Relaxed point defects in Zr7O11N2 (P1)

Each is one defect in a periodic cell, named by the atoms that it adds and removes. Nearby atoms may have rearranged, and its site needn't be the most stable one. Unless it was free, the lattice is the bulk crystal's, which may come from another functional.

Ta in place of one Zr atom (N8O44TaZr27, charge -2, atomic moments summing to 0.7 μB), loosely relaxed in r2SCAN:
80
Lattice="5.6535 -1.7176 -7.5088 5.6558 -7.7042 0.0214 -10.5047 -7.7318 -0.0679" pbc="T T T"
Zr -4.829 -9.474 -7.564
Zr 0.588 -11.728 -7.236
O -0.52 -8.176 -7.16
Zr 2.951 -3.916 -7.201
O 7.594 -8.26 -7.084
O 6.848 -5.709 -6.966
O 4.398 -13.245 -6.871
O 4.863 -10.659 -6.718
O -3.238 -8.182 -6.67
O -3.33 -10.813 -6.649
O 4.781 -8.072 -6.639
O 1.69 -13.399 -6.54
O 4.323 -5.509 -6.381
Zr -1.875 -14.416 -6.22
Zr 0.576 -6.712 -6.247
O -0.234 -15.861 -6.133
O 2.369 -10.843 -6.061
O 2.171 -8.21 -6.093
O 4.65 -2.99 -6.062
Zr -1.721 -9.396 -5.698
Zr 6.349 -9.307 -5.748
O -0.139 -10.749 -5.576
Zr 5.954 -4.509 -5.454
O 2.192 -2.982 -5.539
Zr 3.983 -11.943 -5.11
Zr 1.313 -14.769 -5.03
Zr 3.717 -7.09 -5.007
O -0.369 -13.557 -4.928
O 2.133 -5.812 -4.935
O -2.864 -13.226 -4.634
O -0.319 -5.777 -4.637
Zr 1.418 -9.665 -4.507
O -0.179 -8.324 -4.511
O 7.932 -8.184 -4.475
Zr 3.886 -1.887 -4.432
O 5.57 -10.857 -4.274
O 5.351 -8.293 -4.179
O -2.739 -8.18 -4.208
O -2.285 -10.651 -4.135
O -2.962 -5.65 -4.032
O 5.11 -5.774 -3.884
O -4.979 -10.969 -3.806
O 3.046 -10.754 -3.632
Zr -1.168 -12.34 -3.482
N -5.305 -8.354 -3.458
N 2.73 -8.226 -3.383
Zr 1.103 -4.767 -3.403
Zr -1.301 -6.887 -3.108
Zr 6.814 -6.92 -3.093
O 0.575 -10.758 -2.882
Zr -3.592 -9.539 -2.78
O 3.084 -2.958 -2.795
Zr 4.523 -9.474 -2.58
O 0.534 -13.29 -2.355
Zr -3.432 -4.43 -2.252
N -2.05 -13.904 -2.178
Zr -5.914 -12.134 -2.238
O 2.911 -5.596 -2.246
N 0.439 -6.397 -2.01
O -1.742 -11.319 -1.76
O -1.612 -8.638 -1.792
O 0.667 -3.518 -1.832
O 0.887 -0.859 -1.797
Ta 2.228 -7.353 -1.683
Zr -5.894 -7.322 -1.629
O -4.648 -13.694 -1.389
O -4.224 -11.106 -1.444
O -2.345 -6.044 -1.308
O -1.852 -3.314 -1.3
N -4.172 -8.472 -0.96
N 3.886 -8.281 -0.915
Zr -0.242 -10.267 -0.847
Zr 2.19 -2.549 -0.797
O 1.337 -8.881 -0.74
Zr -0.499 -4.876 -0.728
Zr -2.841 -12.568 -0.569
O -6.822 -8.866 -0.594
N -6.679 -11.514 -0.26
N -4.261 -3.765 -0.218
Zr -2.432 -7.776 -0.024

Ta in place of one Zr atom (N8O44TaZr27, atomic moments summing to 0.7 μB), loosely relaxed in r2SCAN:
80
Lattice="5.6535 -1.7176 -7.5088 5.6558 -7.7042 0.0214 -10.5047 -7.7318 -0.0679" pbc="T T T"
Zr -4.845 -9.429 -7.552
Zr 0.6 -11.725 -7.223
O -0.519 -8.152 -7.164
Zr 2.949 -3.937 -7.195
O 7.616 -8.26 -7.11
O 6.862 -5.691 -6.958
O 4.419 -13.236 -6.866
O -3.399 -10.815 -6.706
O 4.834 -10.65 -6.725
O -3.249 -8.184 -6.676
O 4.8 -8.064 -6.645
O 1.734 -13.378 -6.507
O 4.354 -5.504 -6.375
Zr -1.863 -14.404 -6.215
Zr 0.566 -6.699 -6.223
O -0.229 -15.853 -6.135
O 2.36 -10.815 -6.062
O 2.183 -8.191 -6.087
O 4.648 -2.995 -6.081
Zr 6.353 -9.326 -5.764
Zr -1.724 -9.416 -5.735
O -0.136 -10.749 -5.556
O 2.173 -3.012 -5.526
Zr 5.973 -4.501 -5.419
Zr 3.965 -11.936 -5.172
Zr 1.318 -14.755 -5.014
Zr 3.73 -7.082 -5.01
O -0.362 -13.549 -4.936
O 2.155 -5.8 -4.94
O -2.857 -13.247 -4.632
O -0.306 -5.716 -4.587
Zr 1.413 -9.662 -4.503
O -0.19 -8.305 -4.531
O 7.905 -8.209 -4.483
Zr 3.88 -1.899 -4.435
O 5.53 -10.872 -4.261
O -2.325 -10.674 -4.178
O 5.317 -8.322 -4.188
O -2.746 -8.198 -4.215
O -2.872 -5.654 -3.988
O 5.134 -5.792 -3.872
O -4.997 -10.975 -3.798
O 3.033 -10.788 -3.633
Zr -1.191 -12.339 -3.495
N -5.321 -8.363 -3.458
Zr 1.196 -4.72 -3.422
N 2.71 -8.229 -3.348
Zr -1.293 -6.958 -3.14
Zr 6.822 -6.955 -3.091
O 0.573 -10.736 -2.865
Zr -3.608 -9.55 -2.788
O 3.06 -2.985 -2.807
Zr 4.466 -9.483 -2.644
O 0.534 -13.3 -2.382
N -2.063 -13.908 -2.179
Zr -5.899 -12.142 -2.222
O 2.932 -5.603 -2.228
Zr -3.49 -4.422 -2.218
N 0.449 -6.365 -2.057
O -1.744 -11.314 -1.767
O -1.594 -8.628 -1.803
O 0.676 -3.533 -1.821
O 0.818 -0.879 -1.766
Zr -5.903 -7.327 -1.624
Ta 2.212 -7.325 -1.643
O -4.657 -13.705 -1.375
O -4.22 -11.113 -1.43
O -2.285 -6.017 -1.355
O -1.814 -3.329 -1.318
N -4.168 -8.47 -0.965
Zr -0.251 -10.252 -0.857
N 3.884 -8.355 -0.938
Zr 2.205 -2.552 -0.804
O 1.324 -8.855 -0.695
Zr -0.456 -4.871 -0.681
Zr -2.833 -12.567 -0.566
O -6.837 -8.84 -0.539
N -6.67 -11.504 -0.256
N -4.257 -3.773 -0.228
Zr -2.444 -7.748 -0.037

Ta in place of one Zr atom (N8O44TaZr27, charge +1), relaxed in r2SCAN:
80
Lattice="5.6535 -1.7176 -7.5088 5.6558 -7.7042 0.0214 -10.5047 -7.7318 -0.0679" pbc="T T T"
Zr -4.858 -9.434 -7.541
Zr 0.594 -11.76 -7.204
O -0.582 -8.076 -7.18
Zr 2.969 -3.956 -7.164
O 7.616 -8.21 -7.074
O 6.858 -5.666 -6.986
O 4.346 -13.152 -6.758
O -3.406 -10.813 -6.676
O 4.779 -10.664 -6.653
O -3.255 -8.201 -6.654
O 4.805 -8.07 -6.676
O 1.688 -13.429 -6.527
O 4.358 -5.497 -6.356
Zr -1.844 -14.372 -6.209
Zr 0.566 -6.707 -6.185
O -0.226 -15.839 -6.122
O 2.162 -8.222 -6.112
O 2.414 -10.91 -6.026
O 4.628 -2.986 -6.048
Zr 6.41 -9.341 -5.83
Zr -1.745 -9.444 -5.738
O -0.103 -10.696 -5.576
Zr 5.961 -4.502 -5.398
O 2.151 -3.085 -5.436
Ta 4.004 -11.904 -5.158
Zr 1.307 -14.758 -5.011
O -0.35 -13.504 -4.961
Zr 3.753 -7.144 -4.977
O 2.156 -5.855 -4.936
O -2.855 -13.244 -4.642
O -0.302 -5.62 -4.571
Zr 1.454 -9.659 -4.482
O -0.164 -8.262 -4.527
O 7.932 -8.209 -4.491
Zr 3.873 -1.887 -4.413
O 5.448 -10.925 -4.279
O 5.382 -8.369 -4.209
O -2.757 -8.193 -4.193
O -2.305 -10.668 -4.142
O -2.756 -5.612 -4.08
O 5.15 -5.823 -3.872
O -4.998 -10.985 -3.776
O 3.061 -10.882 -3.655
Zr -1.218 -12.369 -3.48
N -5.329 -8.368 -3.435
N 2.795 -8.313 -3.412
Zr 1.331 -4.658 -3.449
Zr -1.269 -6.988 -3.164
Zr 6.816 -6.985 -3.102
O 0.624 -10.667 -2.807
Zr -3.633 -9.548 -2.78
O 3.033 -2.981 -2.804
Zr 4.493 -9.519 -2.649
O 0.556 -13.34 -2.464
O 2.929 -5.542 -2.315
N -2.062 -13.924 -2.193
Zr -5.879 -12.153 -2.204
Zr -3.539 -4.424 -2.192
N 0.381 -6.158 -2.128
O 0.607 -3.472 -1.867
O -1.545 -8.616 -1.78
O -1.663 -11.382 -1.71
O 0.85 -0.862 -1.749
Zr -5.917 -7.328 -1.604
Zr 2.198 -7.316 -1.6
O -4.659 -13.711 -1.364
O -4.174 -11.115 -1.423
O -2.274 -6.02 -1.424
O -1.847 -3.395 -1.318
N -4.17 -8.475 -0.937
N 3.915 -8.455 -0.922
Zr -0.249 -10.234 -0.811
Zr 2.186 -2.526 -0.819
Zr -0.44 -4.837 -0.639
Zr -2.826 -12.604 -0.538
O -6.859 -8.821 -0.514
O 1.281 -8.818 -0.475
N -6.67 -11.486 -0.27
N -4.293 -3.802 -0.223
Zr -2.458 -7.734 -0.048

Ta in place of one Zr atom (N8O44TaZr27, charge +1), loosely relaxed in HSE06:
80
Lattice="5.6535 -1.7176 -7.5088 5.6558 -7.7042 0.0214 -10.5047 -7.7318 -0.0679" pbc="T T T"
Zr 0.568 -11.667 -7.237
O 7.615 -8.236 -7.16
Zr 2.975 -3.945 -7.222
O -0.481 -8.211 -7.127
O 4.443 -13.365 -6.935
O 6.865 -5.661 -6.908
O -3.375 -10.789 -6.72
O 4.738 -10.766 -6.671
O -3.282 -8.144 -6.683
O 4.829 -8.123 -6.63
O 1.937 -13.226 -6.373
O 4.357 -5.523 -6.354
Zr -1.871 -14.427 -6.221
Zr 0.555 -6.682 -6.176
O -0.237 -15.876 -6.13
O 2.269 -10.713 -6.084
O 2.211 -8.142 -6.093
O 4.675 -3.01 -6.082
Zr -1.76 -9.447 -5.76
Zr 6.306 -9.411 -5.664
O 2.204 -3.043 -5.551
O -0.18 -10.755 -5.531
Zr 3.564 -12.212 -5.4
Zr 5.995 -4.493 -5.377
O -0.338 -13.557 -4.951
Zr -4.378 -7.118 -5.008
Zr 3.709 -7.077 -4.994
O 2.109 -5.819 -4.896
O -2.84 -13.296 -4.619
O -0.398 -5.543 -4.576
Zr 1.417 -9.631 -4.465
O 7.876 -8.251 -4.494
O -0.171 -8.239 -4.527
Zr 3.87 -1.915 -4.448
O -2.384 -10.728 -4.206
O -2.745 -8.265 -4.225
O 5.274 -8.248 -4.169
O 5.717 -10.683 -4.111
O -2.902 -5.765 -3.913
O 5.159 -5.758 -3.869
O -5.027 -10.961 -3.76
O 3.063 -10.907 -3.708
Zr -1.207 -12.35 -3.51
N -5.323 -8.359 -3.47
Zr 1.239 -4.602 -3.482
N 2.689 -8.281 -3.338
Zr -1.259 -7.006 -3.147
Zr 6.806 -6.976 -3.095
O 0.612 -10.702 -2.84
Zr -3.626 -9.583 -2.797
O 3.014 -3.048 -2.839
Zr 4.444 -9.54 -2.722
O 0.512 -13.274 -2.358
N -2.068 -13.903 -2.165
Zr -5.913 -12.156 -2.202
O 2.965 -5.654 -2.237
Zr -3.496 -4.424 -2.191
N 0.433 -6.269 -2.127
O -1.76 -11.279 -1.797
O -1.543 -8.592 -1.779
O 0.691 -3.623 -1.756
O 0.828 -0.901 -1.763
Zr -5.88 -7.306 -1.603
Ta 2.202 -7.324 -1.607
O -4.653 -13.721 -1.39
O -4.238 -11.135 -1.372
O -2.202 -5.979 -1.369
O -1.788 -3.373 -1.338
N -4.147 -8.472 -0.995
N 3.868 -8.364 -0.953
Zr -0.241 -10.259 -0.851
Zr 2.192 -2.558 -0.801
O 1.289 -8.83 -0.671
Zr -2.837 -12.599 -0.631
O -6.812 -8.863 -0.57
Zr -0.402 -4.904 -0.601
N -6.678 -11.502 -0.248
N -4.244 -3.761 -0.215
Zr -2.427 -7.729 -0.031
Zr 5.653 -7.7 0.022

Ta in place of one Zr atom (N8O44TaZr27, atomic moments summing to 0.7 μB), relaxed in HSE06:
80
Lattice="5.6535 -1.7176 -7.5088 5.6558 -7.7042 0.0214 -10.5047 -7.7318 -0.0679" pbc="T T T"
Zr -4.842 -9.428 -7.553
Zr 0.603 -11.719 -7.231
O -0.52 -8.148 -7.162
Zr 2.955 -3.927 -7.206
O 7.609 -8.263 -7.105
O 6.87 -5.681 -6.952
O 4.422 -13.228 -6.858
O -3.399 -10.814 -6.713
O 4.832 -10.652 -6.728
O -3.25 -8.184 -6.671
O 4.793 -8.064 -6.639
O 1.737 -13.372 -6.508
O 4.357 -5.498 -6.376
Zr -1.865 -14.408 -6.218
Zr 0.571 -6.698 -6.225
O -0.226 -15.853 -6.132
O 2.369 -10.809 -6.059
O 2.185 -8.189 -6.079
O 4.652 -2.993 -6.082
Zr -1.724 -9.41 -5.72
Zr 6.347 -9.328 -5.75
O -0.127 -10.726 -5.573
O 2.179 -2.995 -5.548
Zr 5.976 -4.501 -5.42
Zr 3.967 -11.936 -5.171
Zr 1.312 -14.751 -5.019
Zr 3.729 -7.075 -5.007
O -0.367 -13.55 -4.938
O 2.149 -5.804 -4.936
O -2.859 -13.255 -4.629
O -0.31 -5.723 -4.588
Zr 1.412 -9.66 -4.501
O -0.192 -8.303 -4.532
O 7.897 -8.213 -4.483
Zr 3.88 -1.9 -4.436
O 5.527 -10.878 -4.26
O -2.317 -10.671 -4.171
O 5.309 -8.32 -4.185
O -2.752 -8.193 -4.21
O -2.863 -5.651 -3.992
O 5.141 -5.79 -3.876
O -5.002 -10.974 -3.801
O 3.027 -10.793 -3.638
Zr -1.202 -12.356 -3.483
N -5.321 -8.362 -3.461
Zr 1.179 -4.734 -3.417
N 2.711 -8.231 -3.348
Zr -1.294 -6.961 -3.135
Zr 6.818 -6.958 -3.088
O 0.58 -10.737 -2.861
Zr -3.62 -9.544 -2.793
O 3.068 -2.987 -2.805
Zr 4.452 -9.486 -2.654
O 0.537 -13.306 -2.387
N -2.066 -13.91 -2.178
Zr -5.9 -12.14 -2.223
O 2.936 -5.609 -2.231
Zr -3.494 -4.423 -2.22
N 0.445 -6.367 -2.058
O -1.73 -11.328 -1.756
O -1.601 -8.625 -1.794
O 0.684 -3.551 -1.814
O 0.809 -0.878 -1.766
Zr -5.899 -7.326 -1.618
Ta 2.215 -7.328 -1.644
O -4.65 -13.701 -1.38
O -4.222 -11.108 -1.432
O -2.277 -6.015 -1.357
O -1.823 -3.33 -1.321
N -4.165 -8.469 -0.966
Zr -0.247 -10.253 -0.853
N 3.89 -8.356 -0.942
Zr 2.21 -2.555 -0.803
O 1.329 -8.866 -0.71
Zr -0.46 -4.873 -0.676
Zr -2.838 -12.565 -0.561
O -6.826 -8.851 -0.557
N -6.669 -11.503 -0.258
N -4.259 -3.771 -0.23
Zr -2.441 -7.745 -0.037

Ta in place of one Zr atom (N8O44TaZr27, charge -1), relaxed in HSE06:
80
Lattice="5.6535 -1.7176 -7.5088 5.6558 -7.7042 0.0214 -10.5047 -7.7318 -0.0679" pbc="T T T"
Zr -4.839 -9.428 -7.555
Zr 0.603 -11.719 -7.234
O -0.508 -8.16 -7.166
Zr 2.944 -3.916 -7.201
O 7.622 -8.262 -7.1
O 6.871 -5.689 -6.955
O 4.411 -13.233 -6.88
O -3.407 -10.823 -6.718
O 4.843 -10.663 -6.719
O -3.238 -8.189 -6.677
O 4.788 -8.069 -6.641
O 1.712 -13.389 -6.534
O 4.348 -5.501 -6.376
Zr 0.59 -6.708 -6.253
Zr -1.871 -14.408 -6.215
O -0.227 -15.859 -6.139
O 2.369 -10.829 -6.057
O 2.188 -8.203 -6.071
O 4.656 -2.993 -6.086
Zr 6.339 -9.335 -5.755
Zr -1.703 -9.397 -5.708
O -0.127 -10.747 -5.565
O 2.2 -2.969 -5.539
Zr 5.968 -4.51 -5.436
Zr 3.976 -11.953 -5.12
Zr 1.319 -14.759 -5.028
Zr 3.721 -7.07 -5.01
O -0.37 -13.563 -4.927
O 2.133 -5.815 -4.93
O -2.86 -13.244 -4.628
O -0.326 -5.788 -4.646
Zr 1.41 -9.66 -4.502
O -0.191 -8.331 -4.534
O 7.906 -8.198 -4.477
Zr 3.887 -1.896 -4.435
O 5.553 -10.869 -4.282
O -2.306 -10.663 -4.171
O 5.313 -8.316 -4.188
O -2.743 -8.181 -4.211
O -2.948 -5.649 -4.026
O 5.134 -5.788 -3.875
O -4.993 -10.975 -3.813
O 3.037 -10.762 -3.642
Zr -1.182 -12.348 -3.482
N -5.305 -8.355 -3.464
Zr 1.082 -4.768 -3.406
N 2.717 -8.219 -3.342
Zr 6.821 -6.95 -3.09
Zr -1.309 -6.901 -3.114
O 0.592 -10.74 -2.864
Zr -3.599 -9.534 -2.791
O 3.114 -2.928 -2.77
Zr 4.456 -9.473 -2.647
O 0.534 -13.292 -2.358
N -2.063 -13.907 -2.181
Zr -5.904 -12.129 -2.232
O 2.922 -5.589 -2.228
Zr -3.438 -4.433 -2.241
N 0.442 -6.426 -2.029
O -1.732 -11.32 -1.768
O -1.623 -8.637 -1.788
O 0.689 -3.548 -1.814
O 0.814 -0.874 -1.77
Zr -5.888 -7.323 -1.623
Ta 2.22 -7.311 -1.644
O -4.651 -13.698 -1.385
O -4.221 -11.104 -1.443
O -2.33 -6.037 -1.313
O -1.834 -3.295 -1.304
N -4.171 -8.473 -0.962
Zr -0.235 -10.26 -0.852
N 3.899 -8.351 -0.941
Zr 2.218 -2.559 -0.799
O 1.337 -8.861 -0.69
Zr -0.498 -4.882 -0.721
Zr -2.832 -12.555 -0.565
O -6.827 -8.843 -0.542
N -6.665 -11.506 -0.252
N -4.251 -3.761 -0.227
Zr -2.431 -7.768 -0.028

Ta in place of one Zr atom (N8O44TaZr27, charge -2, atomic moments summing to 0.7 μB), loosely relaxed in HSE06:
80
Lattice="5.6535 -1.7176 -7.5088 5.6558 -7.7042 0.0214 -10.5047 -7.7318 -0.0679" pbc="T T T"
Zr -4.829 -9.48 -7.566
Zr 0.59 -11.723 -7.244
O -0.521 -8.173 -7.159
Zr 2.963 -3.906 -7.207
O 7.581 -8.258 -7.076
O 6.858 -5.696 -6.962
O 4.4 -13.237 -6.862
O -3.331 -10.814 -6.658
O 4.86 -10.661 -6.722
O -3.24 -8.185 -6.667
O 4.769 -8.07 -6.631
O 1.69 -13.395 -6.543
O 4.327 -5.503 -6.377
Zr 0.582 -6.712 -6.251
Zr -1.877 -14.422 -6.222
O -0.232 -15.862 -6.129
O 2.378 -10.838 -6.057
O 2.174 -8.209 -6.084
O 4.654 -2.986 -6.057
Zr -1.72 -9.39 -5.682
Zr 6.34 -9.308 -5.737
O -0.132 -10.73 -5.593
O 2.199 -2.96 -5.561
Zr 5.958 -4.509 -5.458
Zr 3.99 -11.94 -5.1
Zr 1.308 -14.765 -5.037
Zr 3.715 -7.085 -5
O -0.374 -13.559 -4.929
O 2.126 -5.82 -4.933
O -2.865 -13.235 -4.635
O -0.323 -5.786 -4.64
Zr 1.419 -9.666 -4.504
O -0.181 -8.326 -4.515
O 7.923 -8.188 -4.474
Zr 3.886 -1.886 -4.431
O 5.571 -10.863 -4.279
O 5.345 -8.29 -4.175
O -2.747 -8.176 -4.204
O -2.281 -10.65 -4.13
O -2.952 -5.648 -4.036
O 5.119 -5.772 -3.89
O -4.986 -10.97 -3.808
O 3.041 -10.76 -3.634
Zr -1.178 -12.355 -3.471
N -5.303 -8.353 -3.46
N 2.729 -8.231 -3.381
Zr 1.088 -4.775 -3.402
Zr -1.303 -6.889 -3.102
Zr 6.813 -6.924 -3.095
O 0.581 -10.761 -2.881
Zr -3.604 -9.535 -2.784
O 3.092 -2.956 -2.792
Zr 4.53 -9.485 -2.574
O 0.536 -13.297 -2.359
O 2.915 -5.603 -2.251
Zr -3.434 -4.433 -2.257
N -2.053 -13.903 -2.181
Zr -5.917 -12.133 -2.239
N 0.434 -6.389 -2.012
O -1.621 -8.637 -1.782
O 0.667 -3.53 -1.829
O 0.889 -0.849 -1.799
O -1.729 -11.331 -1.749
Ta 2.231 -7.358 -1.691
Zr -5.891 -7.324 -1.624
O -4.64 -13.689 -1.4
O -4.228 -11.102 -1.445
O -2.339 -6.043 -1.309
O -1.869 -3.32 -1.3
N -4.169 -8.472 -0.959
N 3.886 -8.266 -0.914
Zr -0.237 -10.27 -0.842
O 1.346 -8.888 -0.753
Zr 2.191 -2.552 -0.797
Zr -0.504 -4.875 -0.722
Zr -2.847 -12.565 -0.564
O -6.813 -8.877 -0.61
N -6.68 -11.515 -0.263
N -4.262 -3.764 -0.218
Zr -2.428 -7.773 -0.024

Ta in place of one Zr atom (N8O44TaZr27, charge -3), relaxed in HSE06:
80
Lattice="5.6535 -1.7176 -7.5088 5.6558 -7.7042 0.0214 -10.5047 -7.7318 -0.0679" pbc="T T T"
Zr 3.215 -9.508 -7.523
Zr 5.673 -1.815 -7.487
Zr 0.562 -11.74 -7.243
O -0.557 -8.178 -7.163
Zr 3.073 -3.88 -7.223
O 7.578 -8.29 -7.057
O 6.852 -5.755 -6.967
O 4.377 -13.237 -6.825
O 4.873 -10.664 -6.698
O -3.252 -8.193 -6.652
O -3.244 -10.794 -6.571
O 4.765 -8.074 -6.591
O 1.656 -13.417 -6.545
O 4.281 -5.525 -6.364
Zr 0.577 -6.719 -6.256
Zr -1.882 -14.439 -6.237
O -0.244 -15.859 -6.131
O 2.155 -8.219 -6.104
O 2.374 -10.859 -6.046
O 4.635 -2.935 -5.994
Zr 6.343 -9.312 -5.703
O -0.162 -10.724 -5.614
Zr -1.743 -9.376 -5.632
O 2.199 -2.958 -5.592
Zr 5.935 -4.505 -5.525
Zr 3.999 -11.932 -5.06
Zr 1.271 -14.78 -5.039
Zr 3.699 -7.101 -4.957
O 2.121 -5.81 -4.95
O -0.392 -13.557 -4.932
O -2.886 -13.233 -4.639
O -0.314 -5.792 -4.622
Zr 1.418 -9.672 -4.497
O -0.219 -8.333 -4.504
O 7.879 -8.199 -4.458
Zr 3.838 -1.908 -4.383
O 5.636 -10.884 -4.259
O -2.784 -8.169 -4.174
O -2.279 -10.637 -4.063
O 5.288 -8.344 -4.085
O -2.954 -5.643 -4.044
O 5.102 -5.784 -3.913
O -5.013 -10.978 -3.779
O 3.07 -10.721 -3.617
Zr -1.196 -12.366 -3.46
N -5.341 -8.363 -3.45
N 2.525 -8.155 -3.437
Zr 1.134 -4.816 -3.406
Zr -1.311 -6.89 -3.091
Zr 6.783 -6.905 -3.113
O 0.576 -10.791 -2.899
Zr -3.643 -9.542 -2.774
O 3.015 -3.032 -2.824
Zr 4.849 -9.692 -2.408
O -5.124 -5.623 -2.407
O 2.912 -5.632 -2.257
Zr -3.453 -4.434 -2.28
N -2.069 -13.906 -2.187
Zr -5.942 -12.146 -2.219
N 0.428 -6.37 -1.993
O 0.626 -3.527 -1.858
O -1.619 -8.646 -1.761
O 0.999 -0.86 -1.805
O -1.698 -11.369 -1.711
Ta 2.215 -7.411 -1.723
Zr -5.915 -7.333 -1.617
O -4.648 -13.705 -1.414
O -4.223 -11.116 -1.435
O -2.345 -6.063 -1.302
O -1.906 -3.381 -1.29
N 3.924 -8.284 -1.006
N -4.18 -8.477 -0.949
Zr -0.228 -10.287 -0.811
O 1.371 -8.924 -0.779
Zr 2.11 -2.524 -0.751
O -6.807 -8.932 -0.684
Zr -0.531 -4.899 -0.695
Zr -2.851 -12.583 -0.546
N -6.7 -11.53 -0.263
N -4.291 -3.806 -0.233

W in place of one Zr atom (N8O44WZr27, charge +2), loosely relaxed in r2SCAN:
80
Lattice="5.6535 -1.7176 -7.5088 5.6558 -7.7042 0.0214 -10.5047 -7.7318 -0.0679" pbc="T T T"
Zr 0.565 -11.692 -7.233
Zr 2.987 -3.942 -7.227
O -0.519 -8.192 -7.142
O 7.569 -8.245 -7.063
O 4.464 -13.347 -6.911
O 6.848 -5.616 -6.944
O -3.39 -10.767 -6.737
O 4.753 -10.741 -6.687
O -3.297 -8.139 -6.659
O 4.802 -8.108 -6.653
O 1.957 -13.219 -6.368
O 4.381 -5.533 -6.361
Zr -1.871 -14.42 -6.245
Zr 0.544 -6.681 -6.151
O -0.248 -15.862 -6.122
O 2.277 -10.72 -6.082
O 2.201 -8.148 -6.078
O 4.64 -3.007 -6.063
Zr -1.797 -9.444 -5.77
Zr 6.294 -9.338 -5.741
O -0.182 -10.731 -5.547
O 2.128 -3.147 -5.465
Zr 3.596 -12.188 -5.374
Zr 6.025 -4.454 -5.349
O -0.328 -13.525 -4.977
Zr -4.359 -7.086 -5.004
Zr 3.724 -7.039 -5.044
O 2.122 -5.818 -4.888
O -2.85 -13.329 -4.633
O -0.172 -8.222 -4.551
Zr 1.367 -9.669 -4.493
O -0.366 -5.513 -4.513
O 7.867 -8.292 -4.447
Zr 3.919 -1.855 -4.432
O -2.407 -10.758 -4.231
O -2.722 -8.261 -4.211
O 5.233 -8.211 -4.183
O 5.627 -10.614 -4.144
O -2.89 -5.756 -3.92
O 5.138 -5.73 -3.86
Zr 1.365 -4.292 -3.754
O -5.007 -10.942 -3.739
O 3.031 -10.859 -3.683
Zr -1.203 -12.361 -3.506
N -5.3 -8.34 -3.465
N 2.589 -8.234 -3.288
Zr -1.261 -7.023 -3.163
Zr 6.8 -6.982 -3.101
O 3.026 -3.072 -2.875
O 0.581 -10.699 -2.845
Zr -3.592 -9.588 -2.769
Zr 4.415 -9.491 -2.7
O 0.525 -13.274 -2.378
N -2.064 -13.911 -2.174
Zr -5.886 -12.181 -2.177
Zr -3.488 -4.423 -2.179
O 3.049 -5.779 -2.06
N 0.468 -6.546 -1.977
O 0.797 -3.825 -1.86
O -1.761 -11.281 -1.787
O -1.577 -8.623 -1.795
O 0.774 -0.975 -1.785
W 2.121 -7.336 -1.703
Zr -5.882 -7.306 -1.593
O -4.634 -13.745 -1.383
O -4.227 -11.158 -1.361
O -2.176 -5.972 -1.395
O -1.711 -3.358 -1.331
N -4.158 -8.476 -0.98
N 3.842 -8.36 -0.946
Zr -0.236 -10.252 -0.85
Zr 2.171 -2.572 -0.83
Zr -2.812 -12.616 -0.607
O -6.828 -8.885 -0.617
O 1.335 -8.834 -0.618
Zr -0.378 -4.901 -0.607
N -6.68 -11.502 -0.255
N -4.22 -3.773 -0.219
Zr -2.432 -7.731 -0.036
Zr 5.617 -7.694 0.019

W in place of one Zr atom (N8O44WZr27), loosely relaxed in r2SCAN:
80
Lattice="5.6535 -1.7176 -7.5088 5.6558 -7.7042 0.0214 -10.5047 -7.7318 -0.0679" pbc="T T T"
Zr 3.015 -3.855 -7.302
Zr 0.577 -11.689 -7.239
O -0.494 -8.196 -7.158
O 7.549 -8.227 -7.083
O 4.452 -13.345 -6.915
O 6.867 -5.661 -6.947
O -3.333 -10.803 -6.69
O 4.745 -10.744 -6.65
O -3.272 -8.144 -6.677
O 4.798 -8.099 -6.605
O 1.947 -13.233 -6.363
O 4.36 -5.492 -6.34
Zr -1.889 -14.448 -6.235
Zr 0.569 -6.67 -6.2
O -0.241 -15.855 -6.138
O 2.264 -10.74 -6.093
O 2.196 -8.161 -6.099
O 4.685 -2.97 -6.068
Zr -1.767 -9.408 -5.733
Zr 6.342 -9.399 -5.718
O 2.265 -2.989 -5.585
O -0.186 -10.75 -5.545
Zr 3.592 -12.194 -5.366
Zr 5.983 -4.49 -5.402
Zr 1.27 -14.815 -4.995
O -0.331 -13.537 -4.961
Zr 3.738 -7.071 -5.007
O 2.129 -5.8 -4.943
O -2.846 -13.278 -4.632
O -0.208 -8.265 -4.556
O -0.376 -5.578 -4.559
Zr 1.391 -9.658 -4.498
O 7.874 -8.245 -4.462
Zr 3.852 -1.93 -4.435
O 5.822 -10.761 -4.155
O -2.362 -10.698 -4.175
O -2.755 -8.234 -4.205
O 5.225 -8.317 -4.118
O 5.155 -5.789 -3.883
O -2.879 -5.728 -3.899
O -5.025 -10.984 -3.754
O 3.121 -10.812 -3.709
Zr -1.185 -12.339 -3.511
N -5.327 -8.364 -3.473
N 2.471 -8.134 -3.388
Zr 1.305 -4.694 -3.435
Zr -1.239 -7.003 -3.125
Zr 6.804 -6.962 -3.114
O 0.606 -10.72 -2.87
Zr -3.632 -9.587 -2.796
O 3 -3.059 -2.835
Zr 4.849 -9.761 -2.591
O 0.526 -13.284 -2.388
N -2.057 -13.892 -2.184
Zr -5.932 -12.19 -2.194
O 2.925 -5.626 -2.245
Zr -3.489 -4.385 -2.212
N 0.428 -6.206 -2.083
O -1.743 -11.285 -1.782
O -1.52 -8.605 -1.775
O 0.605 -3.491 -1.773
O 0.96 -0.908 -1.78
W 2.198 -7.451 -1.746
Zr -5.876 -7.299 -1.617
O -4.625 -13.709 -1.398
O -4.226 -11.136 -1.371
O -2.22 -6.013 -1.366
O -1.789 -3.447 -1.338
N 3.961 -8.3 -1.066
N -4.142 -8.472 -0.997
Zr -0.236 -10.247 -0.826
Zr 2.215 -2.542 -0.781
Zr -2.827 -12.602 -0.622
O -6.787 -8.881 -0.6
O 1.284 -8.829 -0.61
Zr -0.393 -4.95 -0.599
N -6.661 -11.516 -0.244
N -4.248 -3.78 -0.245
Zr -2.431 -7.73 -0.036
Zr 5.64 -7.709 0.005
